AgCdGaTe2Se (Cc)

This crystal was modelled from AgCdGaTe3 (Cm; itself a constructed crystal) by rearranging the Ag and Cd atoms into a pattern of space group Cc, then replacing 33.3% of the Te by Se in an ordered pattern.

Method
We optimised the atoms and lattice with plane-wave HSE06 in VASP, keeping the symmetry. For comparison we relaxed it with r2SCAN (VASP), the machine-learned potential PET-OMat-S and PBEsol (VASP).

Computing times, on virtual CPUs of a shared Intel Xeon server
Method | k-points | One run
HSE06 (VASP) | 2×2×2 | 4.9 min on 16 CPUs
PBEsol (VASP) | 5×5×4 | 3 min on 4 CPUs
r2SCAN (VASP) | 5×5×4 | 5.6 min on 8 CPUs
PET-OMat-S | n/a | under 1 s on 1 CPU
One run is the wall time to compute the 12-atom cell from scratch, at fixed geometry with those k-points, plus any analysis of its bands, orbitals and charges, which differs between methods. Semilocal runs correct the energies, forces and stresses of HSE06 (VASP) for a coarse k-mesh, and a single run's time leaves them out.

Spin-orbit coupling is left out of the properties listed below, though the crystal holds Te. The HSE06 k-mesh is coarse, which can put its gap about 0.05 eV off.

Structure
data_AgCdGaTe2Se
_symmetry_space_group_name_H-M 'Cc'
_symmetry_Int_Tables_number 9
_cell_length_a 7.728
_cell_length_b 13.099
_cell_length_c 7.701
_cell_angle_alpha 90
_cell_angle_beta 111.05
_cell_angle_gamma 90
loop_
_atom_site_label
_atom_site_fract_x
_atom_site_fract_y
_atom_site_fract_z
Ga1 0.0706 0.2571 0.0157
Ag1 0.0958 0.0865 0.515
Cd1 0.0843 0.4205 0.4883
Te1 0.4454 0.2479 0.1409
Se1 0.4658 0.0877 0.6161
Te2 0.4702 0.5903 0.1307

Cd has 2 Se at 2.68 to 2.69 and 2 Te at 2.79 to 2.88 Å; Ga has 1 Se at 2.42 and 3 Te at 2.58 to 2.71 Å; Ag has 1 Se at 2.68 and 3 Te at 2.76 to 2.79 Å.

Stability
At 0 K, PET-OMat-S finds no imaginary vibration at the zone centre.

Properties
Band gap (eV): HSE06 gives 0.98, r2SCAN gives 0.51, PBEsol gives 0.10
Formation energy (eV/atom): HSE06 gives −0.504, r2SCAN gives −0.461, PET-OMat-S gives −0.388, PBEsol gives −0.321
Volume per atom (Å³): HSE06 gives 30.31, r2SCAN gives 30.13, PET-OMat-S gives 31.19, PBEsol gives 29.34
Bulk modulus (GPa): PET-OMat-S gives 40
Harmonic-mean electron mass (m_e): r2SCAN gives 0.072